Relaxed structures: P63/mmc Sr(10-10) on C2/m Lu2Si2O7(110)

4 cells of Sr(10-10) on 5 of Lu2Si2O7(110), with [2-423] along [1-11]; the film is strained by +3.8% and +1.8% in the plane and −1.9% along its normal. The learned potential PET-MAD placed the film on the substrate, for up to three pairs of terminations. DFT then relaxed up to 6 Å on each side of the interface, with the rest of the substrate held and the rest of the film rigid, and the same atoms of each slab alone.

The interface (Lu40O140Si40Sr32), relaxed in r2SCAN+rVV10:
252
Lattice="3.2907 10.9192 0 -10.1031 5.4596 0 0 0 48" pbc="T T F"
O -0.392 2.679 7.221
O -5.796 8.139 7.221
O -1.096 8.139 7.221
O -6.5 13.599 7.221
O -1.8 13.599 7.221
O -7.346 5.825 7.476
O -2.647 5.825 7.476
O -8.05 11.284 7.476
O -3.351 11.284 7.476
O 1.348 11.284 7.476
Lu -3.597 3.997 7.877
Lu 1.102 3.997 7.877
Lu -4.301 9.456 7.877
Lu 0.398 9.456 7.877
Lu -5.006 14.916 7.877
Si -1.235 1.651 8.135
Si -6.639 7.111 8.135
Si -1.94 7.111 8.135
Si -7.343 12.57 8.135
Si -2.644 12.57 8.135
O -2.353 2.632 8.896
O -7.756 8.091 8.896
O -3.057 8.091 8.896
O 1.642 8.091 8.896
O -3.762 13.551 8.896
O -0.277 1.124 9.386
O -5.681 6.584 9.386
O -0.982 6.584 9.386
O -6.386 12.043 9.386
O -1.686 12.043 9.386
O -4.287 4.348 9.827
O 0.413 4.348 9.827
O -4.991 9.807 9.827
O -0.292 9.807 9.827
O -5.695 15.267 9.827
Si -9.863 5.544 10.519
Si -5.163 5.544 10.519
Si -0.464 5.544 10.519
Si -5.868 11.003 10.519
Si -1.169 11.003 10.519
Lu -2.841 2.991 10.986
Lu -8.245 8.451 10.986
Lu -3.546 8.451 10.986
Lu 1.154 8.451 10.986
Lu -4.25 13.91 10.986
O -6.406 4.867 11.312
O -1.707 4.867 11.312
O -7.11 10.327 11.312
O -2.411 10.327 11.312
O 2.288 10.327 11.312
O -8.955 6.459 11.515
O -4.256 6.459 11.515
O 0.444 6.459 11.515
O -4.96 11.918 11.515
O -0.261 11.918 11.515
O -1.418 2.264 12.596
O -3.983 3.923 12.616
O 0.716 3.923 12.616
O -6.822 7.723 12.596
O -2.123 7.723 12.596
O -4.687 9.383 12.616
O 0.012 9.383 12.616
O -7.527 13.183 12.596
O -2.827 13.183 12.596
O -5.392 14.842 12.616
Lu -7.517 5.715 13.033
Lu -2.817 5.715 13.033
Lu -8.221 11.174 13.033
Lu -3.522 11.174 13.033
Lu 1.178 11.174 13.033
Si -5.191 3.274 13.482
Si -0.491 3.274 13.482
Si -5.895 8.733 13.482
Si -1.196 8.733 13.482
Si -6.599 14.193 13.482
O -6.118 4.406 14.203
O -1.418 4.406 14.203
O -6.822 9.866 14.203
O -2.123 9.866 14.203
O 2.577 9.866 14.203
O 0.237 2.402 14.643
O -5.167 7.862 14.643
O -0.468 7.862 14.643
O -5.871 13.321 14.643
O -1.172 13.321 14.643
O -8.211 5.858 15.083
O -3.512 5.858 15.083
O 1.187 5.858 15.083
O -4.216 11.318 15.083
O 0.483 11.318 15.083
Si -9.139 6.991 15.805
Si -4.439 6.991 15.805
Si 0.26 6.991 15.805
Si -5.144 12.45 15.805
Si -0.444 12.45 15.805
Lu -6.812 4.549 16.254
Lu -2.113 4.549 16.254
Lu -7.517 10.009 16.254
Lu -2.817 10.009 16.254
Lu 1.882 10.009 16.254
O -0.243 0.881 16.671
O -2.808 2.541 16.69
O -5.647 6.341 16.671
O -0.947 6.341 16.671
O -8.211 8.001 16.69
O -3.512 8.001 16.69
O 1.187 8.001 16.69
O -6.351 11.801 16.671
O -1.652 11.801 16.671
O -4.216 13.46 16.69
O -5.413 3.792 17.838
O -0.714 3.792 17.838
O -6.118 9.252 17.838
O -1.418 9.252 17.838
O -6.822 14.711 17.838
O -7.978 5.452 17.857
O -3.279 5.452 17.857
O 1.421 5.452 17.857
O -3.983 10.911 17.857
O 0.716 10.911 17.857
Lu -1.409 1.784 18.274
Lu -6.812 7.244 18.274
Lu -2.113 7.243 18.274
Lu -7.517 12.703 18.274
Lu -2.817 12.703 18.274
Si -4.486 4.802 18.723
Si 0.213 4.802 18.723
Si -5.191 10.262 18.723
Si -0.491 10.262 18.723
Si -5.895 15.721 18.723
O -0.01 0.475 19.445
O -5.413 5.935 19.445
O -0.714 5.935 19.445
O -6.118 11.394 19.445
O -1.418 11.394 19.445
O -3.758 3.931 19.885
O 0.941 3.931 19.885
O -4.463 9.391 19.885
O 0.237 9.391 19.885
O -5.167 14.85 19.885
O -2.103 1.927 20.325
O -7.507 7.387 20.325
O -2.808 7.387 20.325
O 1.892 7.387 20.325
O -3.512 12.846 20.325
Si -3.031 3.06 21.046
Si -8.434 8.519 21.046
Si -3.735 8.519 21.046
Si 0.964 8.519 21.046
Si -4.439 13.979 21.046
Lu -0.704 0.618 21.495
Lu -6.108 6.078 21.495
Lu -1.409 6.078 21.495
Lu -6.812 11.538 21.495
Lu -2.113 11.538 21.495
O -4.238 2.41 21.913
O 0.461 2.41 21.913
O -6.803 4.07 21.931
O -2.103 4.07 21.931
O -4.942 7.87 21.913
O -0.243 7.87 21.913
O -7.507 9.529 21.931
O -2.808 9.529 21.931
O 1.892 9.529 21.931
O -5.647 13.329 21.913
O -4.705 5.339 23.03
O -0.014 5.334 22.965
O -5.438 10.808 23.023
O -0.712 10.789 22.951
O -9.356 5.318 23.061
O -7.958 12.445 23.146
O -3.252 12.42 23.149
O -1.817 1.46 23.191
O -7.214 6.943 23.169
O -2.543 6.963 23.168
Lu -5.364 3.321 23.486
Lu -0.663 3.316 23.512
Lu -6.079 8.778 23.519
Lu -1.375 8.787 23.509
Lu -6.8 14.259 23.515
Si 0.896 6.293 23.915
Si 0.205 11.699 23.944
Si -4.509 11.776 23.946
Si -8.435 6.28 24.008
Si -3.777 6.287 23.984
O -4.673 7.442 24.723
O 0.015 7.42 24.703
O -9.339 7.459 24.675
O -0.672 12.852 24.691
O -5.368 12.959 24.683
O 1.501 5.206 24.954
O 0.696 10.538 24.991
O -3.923 10.722 25.04
O -3.14 5.228 25.058
O -7.806 5.377 25.224
O -5.929 3.551 25.542
O -1.135 3.59 25.597
O -6.715 9.023 25.606
O -2.02 8.981 25.586
O -7.219 14.74 25.638
Si -3.057 10.077 26.247
Si -7.726 10.176 26.221
Si -2.246 4.577 26.264
Si -6.856 4.651 26.348
Si 1.647 10.175 26.278
Lu 0.218 2.282 26.721
Lu -0.705 7.711 26.715
Lu -1.43 13.141 26.675
Lu -6.015 13.321 26.702
Lu -5.422 7.764 26.751
O -6.837 11.37 26.853
O -1.197 0.646 26.99
O -2.199 11.202 27.032
O -5.847 5.7 27.066
O -1.542 5.77 27.12
O -3.231 3.679 27.201
O 0.83 9.152 27.25
O -4.042 9.319 27.289
O -8.745 9.533 27.308
O -4.468 14.665 27.354
Sr -4.113 5.306 28.958
Sr -6.315 10.456 29.122
Sr -2.228 1.597 29.256
Sr -0.109 5.011 29.263
Sr -2.475 10.112 29.36
Sr 1.469 8.634 29.601
Sr -4.024 13.98 29.76
Sr -8.094 6.963 30.113
Sr -4.744 8.128 32.345
Sr -3.05 4.04 32.597
Sr -6.42 12.236 32.583
Sr 2.135 10.95 32.76
Sr -7.188 4.815 33.542
Sr -0.491 7.544 33.542
Sr -8.891 8.909 33.542
Sr -2.194 11.639 33.542
Sr -2.139 2.089 36.03
Sr -3.843 6.184 36.03
Sr -5.546 10.279 36.03
Sr -7.249 14.373 36.03
Sr 0.36 5.498 37.153
Sr -8.04 6.863 37.153
Sr -1.343 9.592 37.153
Sr -3.046 13.687 37.153
Sr -2.982 4.128 39.647
Sr -4.685 8.222 39.647
Sr 2.012 10.952 39.647
Sr -6.388 12.317 39.647
Sr -7.184 4.805 40.685
Sr -0.487 7.535 40.685
Sr -8.887 8.9 40.685
Sr -2.19 11.63 40.685

The strained slab of P63/mmc Sr(10-10) alone (Sr32), relaxed in r2SCAN+rVV10:
32
Lattice="3.2907 10.9192 0 -10.1031 5.4596 0 0 0 25.6" pbc="T T F"
Sr -2.449 2.058 6.902
Sr -4.152 6.153 6.902
Sr 2.545 8.883 6.902
Sr -5.855 10.248 6.902
Sr 0.049 5.475 7.939
Sr -8.351 6.84 7.939
Sr -1.654 9.569 7.939
Sr -3.357 13.664 7.939
Sr -3.307 4.117 10.434
Sr -5.01 8.211 10.434
Sr 1.687 10.941 10.434
Sr -6.713 12.306 10.434
Sr 0.891 3.434 11.554
Sr -7.508 4.799 11.554
Sr -0.812 7.529 11.554
Sr -2.515 11.624 11.554
Sr -2.46 2.074 14.043
Sr -4.163 6.168 14.043
Sr 2.534 8.898 14.043
Sr -5.866 10.263 14.043
Sr 0.039 5.482 15.165
Sr -8.361 6.847 15.165
Sr -1.664 9.577 15.165
Sr -3.367 13.672 15.165
Sr -3.303 4.112 17.66
Sr -5.006 8.207 17.66
Sr 1.691 10.937 17.66
Sr -6.709 12.302 17.66
Sr 0.896 3.425 18.698
Sr -7.504 4.79 18.698
Sr -0.808 7.52 18.698
Sr -2.511 11.614 18.698
